Relaxed crystal structures

La2ZnSnO6 (R-3), relaxed in r2SCAN:
{"group": "R-3", "cell": {"a": 5.742, "c": 13.701}, "sites": [["Zn", "3a", 0, 0, 0], ["La", "6c", 0, 0, 0.2502], ["Sn", "3b", 0, 0, 0.5], ["O", "18f", 0.0059, 0.4167, 0.2504]]}

Sr2HfSnO6 (R-3), relaxed in r2SCAN:
{"group": "R-3", "cell": {"a": 5.771, "c": 14.02}, "sites": [["Hf", "3a", 0, 0, 0], ["Sr", "6c", 0, 0, 0.2505], ["Sn", "3b", 0, 0, 0.5], ["O", "18f", 0.0015, 0.4419, 0.2499]]}

Ac2MgSnO6 (R-3), relaxed in r2SCAN:
{"group": "R-3", "cell": {"a": 5.782, "c": 13.944}, "sites": [["Mg", "3a", 0, 0, 0], ["Ac", "6c", 0, 0, 0.2499], ["Sn", "3b", 0, 0, 0.5], ["O", "18f", 0.0024, 0.4393, 0.2501]]}

Ac2BeSnO6 (R-3), relaxed in r2SCAN:
{"group": "R-3", "cell": {"a": 5.594, "c": 13.643}, "sites": [["Be", "3a", 0, 0, 0], ["Ac", "6c", 0, 0, 0.2497], ["Sn", "3b", 0, 0, 0.5], ["O", "18f", -0.0119, 0.465, 0.2528]]}

Sr2HfSnO6 (P21/m), relaxed in r2SCAN:
{"group": "P2_1/m", "cell": {"a": 5.756, "b": 8.145, "c": 5.741, "beta": 90.03}, "sites": [["Sr", "2e", 0.0262, 0.25, 0.997], ["Sr", "2e", 0.524, 0.25, 0.507], ["Hf", "2c", 0, 0, 0.5], ["Sn", "2b", 0.5, 0, 0], ["O", "2e", 0.4852, 0.25, 0.0702], ["O", "2e", 0.9872, 0.25, 0.4363], ["O", "4f", 0.2819, 0.0346, 0.72], ["O", "4f", 0.7802, 0.0343, 0.7825]]}

Sr2HfSnO6 (P21/c), relaxed in r2SCAN:
{"group": "P2_1/c", "cell": {"a": 8.111, "b": 5.75, "c": 5.771, "beta": 90.19}, "sites": [["Sr", "4e", 0.2526, 0.9946, 0.026], ["Hf", "2c", 0, 0.5, 0], ["Sn", "2d", 0.5, 0.5, 0], ["O", "4e", 0.2518, 0.0652, 0.4867], ["O", "4e", 0.0327, 0.7134, 0.2866], ["O", "4e", 0.4633, 0.7199, 0.2796]]}
